Relaxed structures from a DFT study of gaseous GeCl2; name: germanium dichloride

They can include metastable forms and fragments. An ion may have rearranged or come apart. Learned potentials proposed many of the starting structures.

The cation of GeCl2 (2 Cl and 1 Ge atoms, charge +1, doublet), relaxed in ωB97X-D3(BJ):
3
pbc="F F F"
Ge -0.622 0.244 0.16
Cl 0.241 0.732 -1.653
Cl 0.38 -0.975 1.493

The anion of GeCl2 (2 Cl and 1 Ge atoms, charge -1, doublet), relaxed in ωB97X-D3(BJ):
3
pbc="F F F"
Ge -0.933 0.338 0.216
Cl 0.416 0.67 -1.635
Cl 0.516 -1.007 1.419
